Relaxed structures from a DFT study of these cases:
- the reaction Ni(NMe3)* + NMe3(g) → Ni(NMe3)2* at a top Ni atom (originally bonded to 5 Cl) on NiCl2(10-14)
- the reaction Ni(NMe3)2* + 2 Cl* → Ni vacancy + NiCl2(NMe3)2(g) at a top Ni atom (originally bonded to 5 Cl) on NiCl2(10-14)
- the reaction Ni* + 2 Cl* → Ni vacancy + NiCl2(g) at a top Ni atom (originally bonded to 5 Cl) on NiCl2(10-14)
- the reaction Ni* + 2 Cl* + 2 NMe3(g) → Ni vacancy + NiCl2(NMe3)2(g) at a top Ni atom (originally bonded to 5 Cl) on NiCl2(10-14)
- the etch reaction NiCl2(s) + 2 NMe3(g) → NiCl2(NMe3)2(g) of bulk NiCl2 (R-3m)
- a top Ni atom (originally bonded to 5 Cl) carrying 1 NMe3 on NiCl2(10-14)
- a top Ni atom (originally bonded to 5 Cl) carrying 2 NMe3 on NiCl2(10-14)

They can include metastable forms and reference structures, such as a clean host or a free molecule. Learned potentials proposed many of the starting structures, and made any amorphous part.

A slab (C6Cl48H18N2Ni24, net moment 48 μB), relaxed in r2SCAN+rVV10 with the first 18 atoms held:
98
Lattice="12.4831 0 0 -4.6805 11.5724 0 0 0 27.5" pbc="T T F"
Cl 9.55 1.821 6
Cl 6.689 3.749 6
Cl 3.828 5.678 6
Cl 0.968 7.607 6
Cl -1.893 9.536 6
Cl 7.73 11.464 6
Cl 4.924 1.132 6.312
Cl 2.064 3.06 6.312
Cl -0.797 4.989 6.312
Cl 8.825 6.918 6.312
Cl 5.965 8.847 6.312
Cl 3.104 10.775 6.312
Ni 7.295 1.563 6.384
Ni 4.435 3.492 6.384
Ni 1.574 5.42 6.384
Ni -1.287 7.349 6.384
Ni 8.336 9.278 6.384
Ni 5.475 11.207 6.384
Ni 4.867 1.046 8.705
Cl 7.223 1.457 8.703
Ni 1.999 2.972 8.715
Cl 4.371 3.381 8.698
Ni -0.861 4.898 8.736
Cl 1.508 5.317 8.698
Ni 8.767 6.822 8.728
Cl -1.36 7.248 8.7
Ni 5.909 8.763 8.715
Cl 8.258 9.174 8.701
Cl 0.696 10.279 8.74
Ni 3.052 10.698 8.71
Cl 5.404 11.1 8.703
Cl 2.514 0.631 8.756
Cl -0.338 2.578 8.776
Cl 9.273 4.51 8.784
Cl 6.407 6.427 8.78
Cl 3.553 8.36 8.755
Ni 2.473 0.589 11.134
Cl 4.834 0.962 11.098
Cl 2.001 2.905 11.081
Cl -0.871 4.877 11.118
Cl 8.71 6.79 11.108
Ni 3.51 8.298 11.127
Cl 5.85 8.713 11.117
Ni 0.64 10.209 11.103
Cl 2.991 10.619 11.113
Cl 9.783 2.144 11.213
Ni -0.412 2.533 11.199
Ni 9.259 4.406 11.208
Cl 4.016 5.966 11.202
Ni 6.386 6.386 11.166
Cl 1.15 7.866 11.167
Cl -1.721 9.802 11.18
Cl 0.123 0.165 11.261
Cl 6.849 4.045 11.32
Cl -0.134 2.512 13.55
Cl 9.16 4.51 13.539
Ni 3.963 5.88 13.509
Ni 1.07 7.765 13.473
Ni -1.779 9.727 13.492
Cl 0.591 10.121 13.524
Ni 0.16 0.234 13.576
Cl 2.542 0.512 13.57
Cl 6.301 6.418 13.617
Cl 3.441 8.231 13.569
Ni 6.909 4.143 13.669
Cl 1.706 5.611 13.947
Cl -1.177 7.537 13.934
Cl 4.626 3.731 13.959
Cl 8.468 9.58 14.027
Cl 10.393 0 14.326
H 3.265 10.662 14.837
H 6.642 0.135 15.448
H -1.356 3.779 15.408
Ni 9.237 1.445 15.646
Cl 7.393 2.788 15.651
C 2.695 10.951 15.717
H -0.17 1.795 16.002
H 2.177 10.068 16.107
H 5.098 10.071 16.349
C 10.724 3.803 16.416
H 9.769 4.323 16.408
N 3.601 11.5 16.752
N 10.523 2.417 16.91
C -0.649 1.737 16.976
H -1.057 4.321 17.079
C 4.525 10.439 17.197
H 11.697 0.693 17.254
H 6.799 1.16 17.6
H 3.956 9.613 17.639
H -0.013 2.235 17.716
C 7.442 0.335 17.896
H 5.206 10.837 17.95
H 8.954 2.909 18.22
H 2.143 11.059 18.209
C 9.959 2.493 18.266
H 8.064 0.636 18.734
H 9.931 1.497 18.706
H 10.589 3.133 18.894

A slab (C6Cl48H18N2Ni24, net moment 48 μB), relaxed in r2SCAN+rVV10 with the first 18 atoms held:
98
Lattice="12.4831 0 0 -4.6805 11.5724 0 0 0 27.5" pbc="T T F"
Cl 9.55 1.821 6
Cl 6.689 3.749 6
Cl 3.828 5.678 6
Cl 0.968 7.607 6
Cl -1.893 9.536 6
Cl 7.73 11.464 6
Cl 4.924 1.132 6.312
Cl 2.064 3.06 6.312
Cl -0.797 4.989 6.312
Cl 8.825 6.918 6.312
Cl 5.965 8.847 6.312
Cl 3.104 10.775 6.312
Ni 7.295 1.563 6.384
Ni 4.435 3.492 6.384
Ni 1.574 5.42 6.384
Ni -1.287 7.349 6.384
Ni 8.336 9.278 6.384
Ni 5.475 11.207 6.384
Ni 4.867 1.049 8.716
Cl 7.223 1.458 8.703
Ni 1.997 2.971 8.729
Cl 4.368 3.381 8.701
Ni -0.857 4.896 8.734
Cl 1.508 5.315 8.7
Ni 8.769 6.826 8.714
Cl -1.356 7.25 8.698
Cl 3.548 8.358 8.742
Ni 5.907 8.762 8.705
Cl 8.257 9.179 8.698
Ni 3.053 10.699 8.711
Cl 5.404 11.101 8.704
Cl 2.517 0.635 8.782
Cl -0.335 2.572 8.781
Cl 9.279 4.512 8.772
Cl 6.405 6.425 8.756
Cl 0.698 10.287 8.759
Cl 4.844 0.977 11.12
Cl 1.985 2.906 11.11
Cl -0.872 4.878 11.114
Ni 6.384 6.373 11.135
Cl 8.707 6.805 11.079
Ni 3.505 8.279 11.106
Cl 5.843 8.7 11.099
Ni 0.657 10.225 11.131
Cl 3.004 10.612 11.115
Ni 2.485 0.599 11.169
Cl 9.758 2.16 11.204
Ni -0.431 2.518 11.202
Ni 9.267 4.429 11.194
Cl 4.013 5.938 11.183
Cl 1.142 7.874 11.171
Cl -1.693 9.819 11.205
Cl 0.142 0.149 11.317
Cl 6.872 4.036 11.262
Cl -0.315 2.462 13.533
Cl 9.15 4.687 13.545
Ni 3.971 5.854 13.495
Ni 1.082 7.764 13.478
Cl 3.443 8.201 13.528
Ni -1.754 9.737 13.511
Cl 2.541 0.533 13.623
Ni 6.93 4.095 13.576
Cl 6.287 6.409 13.571
Cl 0.622 10.137 13.574
Ni 0.206 0.241 13.668
Cl 1.713 5.593 13.937
Cl 4.677 3.725 14.029
Cl -1.153 7.545 13.952
Cl 8.486 9.54 13.952
Cl 7.58 1.93 14.325
H 2.967 10.894 14.829
H 10.796 4.054 15.4
H 4.429 10.079 15.434
Ni 9.364 1.401 15.638
Cl 11.303 0.197 15.678
C 3.454 10.474 15.706
H 8.509 4.38 15.998
H 2.832 9.661 16.098
H 6.424 0.81 16.343
H -0.661 2.996 16.386
C 10.978 3.681 16.404
N 3.625 11.518 16.743
N 9.775 2.965 16.898
C 8.647 3.916 16.972
H -1.29 4.522 17.073
C 6.976 0.407 17.188
H 7.737 3.39 17.259
H 5.315 10.587 17.59
H 1.739 11.14 17.622
H 8.869 4.696 17.709
H 7.092 1.18 17.949
C 4.313 10.889 17.887
H 10.834 1.698 18.203
H 3.747 10.007 18.206
C 10.065 2.468 18.253
H 9.051 0.01 18.722
H 9.158 2.06 18.694
H 10.418 3.293 18.882

A slab (C6Cl48H18N2Ni24, net moment 48 μB), relaxed in r2SCAN+rVV10 with the first 18 atoms held:
98
Lattice="12.4831 0 0 -4.6805 11.5724 0 0 0 27.5" pbc="T T F"
Cl 9.55 1.821 6
Cl 6.689 3.749 6
Cl 3.828 5.678 6
Cl 0.968 7.607 6
Cl -1.893 9.536 6
Cl 7.73 11.464 6
Cl 4.924 1.132 6.312
Cl 2.064 3.06 6.312
Cl -0.797 4.989 6.312
Cl 8.825 6.918 6.312
Cl 5.965 8.847 6.312
Cl 3.104 10.775 6.312
Ni 7.295 1.563 6.384
Ni 4.435 3.492 6.384
Ni 1.574 5.42 6.384
Ni -1.287 7.349 6.384
Ni 8.336 9.278 6.384
Ni 5.475 11.207 6.384
Cl 9.253 4.499 8.648
Ni 4.858 1.042 8.717
Cl 7.219 1.456 8.7
Ni 1.987 2.959 8.731
Cl 4.358 3.381 8.702
Ni -0.857 4.881 8.707
Cl 1.494 5.31 8.704
Ni 8.763 6.821 8.706
Cl -1.369 7.23 8.702
Ni 5.908 8.761 8.721
Cl 8.263 9.155 8.71
Cl 0.702 10.284 8.748
Ni 3.051 10.695 8.718
Cl 5.408 11.094 8.705
Cl 2.515 0.638 8.759
Cl -0.351 2.568 8.756
Cl 6.41 6.418 8.761
Cl 3.56 8.359 8.757
Ni 9.226 4.34 10.949
Cl 4.826 0.969 11.109
Cl 9.71 2.162 11.142
Cl 1.944 2.897 11.106
Cl -0.953 4.836 11.103
Ni 6.362 6.35 11.138
Cl 8.712 6.665 11.132
Ni 3.515 8.302 11.136
Cl 5.866 8.67 11.122
Cl -1.689 9.794 11.15
Ni 0.65 10.218 11.13
Cl 3.001 10.618 11.112
Cl 0.136 0.145 11.22
Ni 2.449 0.571 11.167
Ni -0.459 2.457 11.192
Cl 6.86 3.993 11.215
Cl 4.002 5.951 11.168
Cl 1.163 7.873 11.166
Cl -0.342 2.445 13.533
Ni 6.601 3.934 13.488
Ni 3.875 5.857 13.47
Ni 1.068 7.793 13.475
Ni -1.809 9.701 13.461
Cl 2.48 0.452 13.566
Cl 6.287 6.23 13.59
Cl 3.456 8.203 13.573
Cl 0.607 10.128 13.559
Cl 5.54 11.426 13.609
Ni 0.058 0.084 13.671
Cl 4.406 3.636 13.814
Cl 8.453 9.375 13.804
Cl 1.644 5.607 13.906
Cl -1.176 7.512 13.856
Cl 8.22 2.755 14.349
H -1.055 4.484 14.705
H 3.262 11.123 14.784
H 9.704 4.715 15.05
Ni 10.337 1.475 15.307
C -1.794 4.592 15.491
H 7.156 0.816 15.743
H 5.271 9.996 15.71
C 3.056 11.471 15.793
Cl -0.154 0.421 16.005
H -1.555 5.484 16.081
H 0.32 3.238 16.254
H 2.477 10.707 16.327
N 10.706 3.406 16.385
N 9.01 0.139 16.508
C 4.991 10.396 16.681
C -0.442 3.376 17.018
H 8.712 3.652 17.016
H 4.29 9.712 17.176
H 5.884 10.509 17.287
C 9.714 3.676 17.441
H -0.267 4.324 17.541
H -0.382 2.551 17.724
H 8.108 1.553 17.781
C 8.682 0.632 17.853
H 9.892 4.668 17.874
H 9.802 2.936 18.231
H 9.602 0.806 18.412
H 3.402 11.46 18.391

A slab (C6Cl48H18N2Ni24, net moment 48 μB), relaxed in r2SCAN+rVV10 with the first 18 atoms held:
98
Lattice="12.4831 0 0 -4.6805 11.5724 0 0 0 27.5" pbc="T T F"
Cl 9.55 1.821 6
Cl 6.689 3.749 6
Cl 3.828 5.678 6
Cl 0.968 7.607 6
Cl -1.893 9.536 6
Cl 7.73 11.464 6
Cl 4.924 1.132 6.312
Cl 2.064 3.06 6.312
Cl -0.797 4.989 6.312
Cl 8.825 6.918 6.312
Cl 5.965 8.847 6.312
Cl 3.104 10.775 6.312
Ni 7.295 1.563 6.384
Ni 4.435 3.492 6.384
Ni 1.574 5.42 6.384
Ni -1.287 7.349 6.384
Ni 8.336 9.278 6.384
Ni 5.475 11.207 6.384
Ni 4.867 1.046 8.707
Cl 7.222 1.457 8.703
Ni 1.999 2.973 8.716
Cl 4.372 3.381 8.698
Ni -0.86 4.898 8.735
Cl 1.509 5.318 8.698
Ni 8.768 6.823 8.729
Cl -1.36 7.249 8.7
Ni 5.909 8.763 8.716
Cl 8.258 9.174 8.701
Cl 0.697 10.28 8.745
Ni 3.053 10.699 8.712
Cl 5.405 11.1 8.703
Cl 2.516 0.632 8.759
Cl -0.338 2.578 8.777
Cl 9.273 4.511 8.782
Cl 6.407 6.428 8.781
Cl 3.554 8.362 8.758
Ni 2.475 0.592 11.138
Cl 4.833 0.964 11.102
Cl 2.001 2.906 11.083
Cl -0.872 4.879 11.117
Cl 8.71 6.789 11.109
Ni 3.511 8.301 11.129
Cl 5.851 8.714 11.121
Ni 0.643 10.212 11.109
Cl 2.994 10.621 11.117
Cl 9.786 2.142 11.21
Ni -0.41 2.536 11.2
Ni 9.258 4.403 11.203
Cl 4.017 5.97 11.205
Ni 6.386 6.387 11.167
Cl 1.151 7.869 11.173
Cl -1.719 9.805 11.189
Cl 0.125 0.167 11.27
Cl 6.847 4.048 11.314
Cl 9.159 4.502 13.532
Ni 3.963 5.881 13.51
Ni 1.071 7.771 13.478
Ni -1.776 9.734 13.5
Cl 0.597 10.127 13.532
Ni 0.163 0.243 13.586
Cl 2.544 0.518 13.575
Cl -0.132 2.52 13.552
Cl 6.303 6.415 13.621
Cl 3.444 8.234 13.571
Ni 6.907 4.141 13.664
Cl 4.623 3.73 13.95
Cl -1.176 7.543 13.944
Cl 1.708 5.617 13.954
Cl 8.469 9.588 14.035
Cl 10.402 0.021 14.366
H 3.305 10.636 14.89
H 6.672 0.134 15.433
H -1.341 3.82 15.398
Ni 9.235 1.486 15.657
Cl 7.384 2.82 15.661
C 2.717 10.96 15.745
H -0.174 1.836 16.023
H 2.187 10.093 16.157
C 10.724 3.859 16.4
H 9.769 4.378 16.37
H 5.134 10.139 16.429
N 3.602 11.545 16.779
N 10.517 2.48 16.911
C -0.657 1.8 16.996
H -1.067 4.387 17.066
H 11.687 0.763 17.297
C 4.537 10.51 17.259
H 6.749 1.179 17.572
H -0.022 2.314 17.728
H 3.975 9.682 17.705
C 7.423 0.393 17.903
H 5.194 10.935 18.019
H 8.939 2.995 18.203
C 9.943 2.577 18.262
H 2.158 11.106 18.25
H 8.029 0.755 18.729
H 9.91 1.589 18.717
H 10.57 3.226 18.885

A slab (C6Cl48H18N2Ni24, net moment 48 μB), relaxed in r2SCAN+rVV10 with the first 18 atoms held:
98
Lattice="12.4831 0 0 -4.6805 11.5724 0 0 0 27.5" pbc="T T F"
Cl 9.55 1.821 6
Cl 6.689 3.749 6
Cl 3.828 5.678 6
Cl 0.968 7.607 6
Cl -1.893 9.536 6
Cl 7.73 11.464 6
Cl 4.924 1.132 6.312
Cl 2.064 3.06 6.312
Cl -0.797 4.989 6.312
Cl 8.825 6.918 6.312
Cl 5.965 8.847 6.312
Cl 3.104 10.775 6.312
Ni 7.295 1.563 6.384
Ni 4.435 3.492 6.384
Ni 1.574 5.42 6.384
Ni -1.287 7.349 6.384
Ni 8.336 9.278 6.384
Ni 5.475 11.207 6.384
Ni 4.86 1.047 8.715
Cl 7.215 1.451 8.699
Ni 2.005 2.978 8.735
Cl 4.368 3.384 8.708
Ni -0.862 4.893 8.718
Cl 1.506 5.316 8.7
Ni 8.771 6.832 8.735
Cl -1.358 7.247 8.7
Cl 3.558 8.344 8.729
Ni 5.911 8.755 8.715
Cl 8.261 9.176 8.708
Cl 0.68 10.285 8.729
Ni 3.041 10.682 8.685
Cl 5.402 11.09 8.7
Cl 2.508 0.648 8.796
Cl -0.317 2.569 8.753
Cl 9.262 4.527 8.754
Cl 6.423 6.426 8.796
Cl 9.765 2.139 10.995
Cl 4.845 0.969 11.116
Cl 1.954 2.914 11.139
Cl -0.89 4.851 11.092
Cl 8.732 6.762 11.139
Cl 1.144 7.868 11.118
Ni 3.504 8.268 11.103
Cl 5.844 8.713 11.116
Ni 0.63 10.206 11.103
Cl 2.979 10.59 11.059
Ni 2.475 0.606 11.197
Ni -0.44 2.502 11.161
Ni 9.247 4.388 11.163
Cl 4.033 5.956 11.172
Ni 6.396 6.38 11.198
Cl -1.712 9.829 11.172
Cl 0.135 0.178 11.369
Cl 6.878 4.049 11.37
H 10.04 0.326 12.739
H 7.98 1.721 12.74
Ni 1.06 7.743 13.421
H 7.19 0.332 13.507
Ni 3.957 5.859 13.479
Cl 3.413 8.198 13.548
Ni -1.773 9.722 13.479
Cl 0.6 10.095 13.548
H 4.364 10.649 13.507
Cl 2.562 0.536 13.621
Cl -0.451 2.485 13.566
Cl 9.237 4.37 13.567
Cl 6.298 6.435 13.621
C 7.732 1.261 13.693
C 5.026 11.497 13.693
Ni 0.255 0.218 13.821
Ni 6.871 4.177 13.82
Cl 1.682 5.566 13.784
Cl -1.191 7.504 13.782
Cl 4.582 3.713 13.893
Cl 8.486 9.495 13.892
H 7.088 1.897 14.302
H 5.856 11.135 14.301
N 8.97 0.964 14.45
Ni 10.096 2.626 14.944
H 0.23 4.375 15.618
H -1.732 5.705 15.613
H 3.282 11.051 15.576
C 8.57 0.372 15.756
Cl 12.146 0.411 16.005
Cl 7.27 3.708 16.007
H 9.464 0.092 16.311
H 7.98 1.1 16.312
H 0.281 2.829 16.491
C -0.127 3.836 16.491
N 10.877 3.783 16.464
H 9.293 5.183 16.482
C 10.379 5.176 16.487
H 0.193 4.366 17.396
H -1.733 5.671 17.391
H 10.798 2.075 17.703
H 9.316 3.081 17.701
C 10.405 3.091 17.689
H 10.767 3.625 18.574

A slab (C6Cl48H18N2Ni24, net moment 48 μB), relaxed in r2SCAN+rVV10 with the first 18 atoms held:
98
Lattice="12.4831 0 0 -4.6805 11.5724 0 0 0 27.5" pbc="T T F"
Cl 9.55 1.821 6
Cl 6.689 3.749 6
Cl 3.828 5.678 6
Cl 0.968 7.607 6
Cl -1.893 9.536 6
Cl 7.73 11.464 6
Cl 4.924 1.132 6.312
Cl 2.064 3.06 6.312
Cl -0.797 4.989 6.312
Cl 8.825 6.918 6.312
Cl 5.965 8.847 6.312
Cl 3.104 10.775 6.312
Ni 7.295 1.563 6.384
Ni 4.435 3.492 6.384
Ni 1.574 5.42 6.384
Ni -1.287 7.349 6.384
Ni 8.336 9.278 6.384
Ni 5.475 11.207 6.384
Ni 4.865 1.05 8.711
Cl 7.219 1.452 8.699
Cl -0.316 2.572 8.737
Ni 2.01 2.982 8.721
Cl 4.374 3.387 8.704
Ni -0.868 4.898 8.719
Cl 1.504 5.319 8.697
Ni 8.769 6.825 8.749
Cl -1.361 7.25 8.701
Cl 3.554 8.344 8.734
Ni 5.909 8.75 8.718
Cl 8.259 9.171 8.71
Cl 0.678 10.285 8.731
Ni 3.041 10.682 8.687
Cl 5.402 11.087 8.7
Cl 2.513 0.648 8.787
Cl 9.261 4.524 8.778
Cl 6.423 6.422 8.807
Cl 9.79 2.121 11.015
Cl 4.85 0.977 11.112
Ni -0.422 2.519 11.125
Cl 1.973 2.925 11.112
Cl -0.889 4.86 11.092
Cl 1.134 7.874 11.128
Ni 3.497 8.27 11.108
Cl 5.838 8.712 11.12
Ni 0.629 10.212 11.105
Cl 2.973 10.596 11.061
Ni 2.491 0.619 11.181
Ni 9.249 4.371 11.215
Cl 4.023 5.958 11.177
Ni 6.394 6.371 11.212
Cl 8.73 6.754 11.16
Cl -1.718 9.842 11.186
Cl 0.149 0.184 11.352
Cl 6.887 4.046 11.402
H 10.023 0.212 12.784
H 8.069 1.755 12.801
Ni 1.041 7.755 13.433
Cl -0.328 2.563 13.507
Ni 3.938 5.86 13.485
Ni -1.773 9.758 13.494
H 4.204 10.629 13.489
H 7.15 0.458 13.592
Cl 2.572 0.571 13.621
Cl 9.242 4.264 13.622
Cl 6.282 6.452 13.622
Cl 3.394 8.192 13.554
Cl 0.602 10.116 13.552
C 4.953 11.386 13.72
Ni 0.263 0.284 13.758
C 7.792 1.326 13.759
Cl 1.653 5.579 13.813
Cl -1.215 7.543 13.804
Cl 4.561 3.718 13.878
Ni 6.861 4.202 13.881
Cl 8.478 9.576 13.959
H 5.734 10.911 14.31
H 7.235 2.03 14.382
N 9.004 0.904 14.5
Ni 10.363 2.409 15.011
H -1.492 5.531 15.472
H 3.154 11.104 15.613
C 8.537 0.352 15.799
H 0.462 4.172 15.78
Cl 11.904 0.591 15.899
Cl 7.111 3.902 16.102
H 9.465 5.107 16.28
H 8.023 1.138 16.354
C -1.933 5.09 16.361
H 4.706 11.547 16.364
N -1.459 3.696 16.502
C 0.01 3.741 16.671
H 0.401 2.741 16.828
H -1.621 5.663 17.241
H 0.251 4.371 17.534
H 9.324 3.122 17.61
C 10.41 3.119 17.721
H 10.778 2.105 17.873
H 10.675 3.729 18.593

A slab (C6Cl48H18N2Ni24, net moment 48 μB), relaxed in r2SCAN+rVV10 with the first 18 atoms held:
98
Lattice="12.4831 0 0 -4.6805 11.5724 0 0 0 27.5" pbc="T T F"
Cl 9.55 1.821 6
Cl 6.689 3.749 6
Cl 3.828 5.678 6
Cl 0.968 7.607 6
Cl -1.893 9.536 6
Cl 7.73 11.464 6
Cl 4.924 1.132 6.312
Cl 2.064 3.06 6.312
Cl -0.797 4.989 6.312
Cl 8.825 6.918 6.312
Cl 5.965 8.847 6.312
Cl 3.104 10.775 6.312
Ni 7.295 1.563 6.384
Ni 4.435 3.492 6.384
Ni 1.574 5.42 6.384
Ni -1.287 7.349 6.384
Ni 8.336 9.278 6.384
Ni 5.475 11.207 6.384
Ni 4.865 1.051 8.711
Cl 7.219 1.452 8.699
Cl -0.316 2.572 8.737
Ni 2.01 2.982 8.721
Cl 4.374 3.387 8.704
Ni -0.868 4.898 8.719
Cl 1.504 5.32 8.698
Ni 8.769 6.825 8.749
Cl -1.361 7.25 8.701
Cl 3.554 8.344 8.734
Ni 5.909 8.75 8.718
Cl 8.259 9.171 8.71
Cl 0.678 10.285 8.731
Ni 3.041 10.682 8.686
Cl 5.401 11.087 8.7
Cl 2.513 0.649 8.787
Cl 9.261 4.524 8.779
Cl 6.423 6.422 8.807
Cl 9.79 2.121 11.015
Cl 4.85 0.977 11.112
Ni -0.422 2.519 11.125
Cl 1.973 2.925 11.112
Cl -0.889 4.86 11.092
Cl 1.133 7.874 11.129
Ni 3.497 8.269 11.108
Cl 5.838 8.712 11.119
Ni 0.629 10.212 11.105
Cl 2.973 10.596 11.061
Ni 2.491 0.619 11.181
Ni 9.25 4.371 11.215
Cl 4.023 5.958 11.177
Ni 6.394 6.372 11.211
Cl 8.731 6.754 11.16
Cl -1.717 9.842 11.186
Cl 0.149 0.183 11.352
Cl 6.887 4.046 11.402
H 10.019 0.212 12.785
H 8.068 1.758 12.802
Ni 1.042 7.755 13.433
Cl -0.328 2.562 13.507
Ni 3.938 5.859 13.486
Ni -1.773 9.758 13.494
H 4.198 10.631 13.49
H 7.146 0.463 13.593
Cl 2.572 0.571 13.621
Cl 9.243 4.265 13.621
Cl 6.282 6.452 13.621
Cl 3.394 8.192 13.554
Cl 0.603 10.116 13.552
C 4.948 11.386 13.721
Ni 0.263 0.283 13.758
C 7.79 1.329 13.759
Cl 1.653 5.579 13.815
Cl -1.215 7.543 13.804
Cl 4.562 3.718 13.88
Ni 6.863 4.203 13.882
Cl 8.478 9.576 13.958
H 5.728 10.909 14.311
H 7.235 2.034 14.383
N 9.001 0.906 14.501
Ni 10.364 2.407 15.012
H -1.482 5.527 15.468
H 3.149 11.108 15.614
C 8.533 0.355 15.8
H 0.468 4.161 15.782
Cl 11.901 0.588 15.897
Cl 7.114 3.906 16.102
H 9.473 5.109 16.274
H 8.02 1.142 16.355
C -1.926 5.089 16.357
H 4.701 11.548 16.366
N -1.456 3.693 16.502
C 0.013 3.735 16.673
H 0.4 2.734 16.834
H -1.613 5.663 17.237
H 0.254 4.367 17.535
H 9.324 3.127 17.608
C 10.409 3.12 17.72
H 10.773 2.105 17.873
H 10.675 3.729 18.591
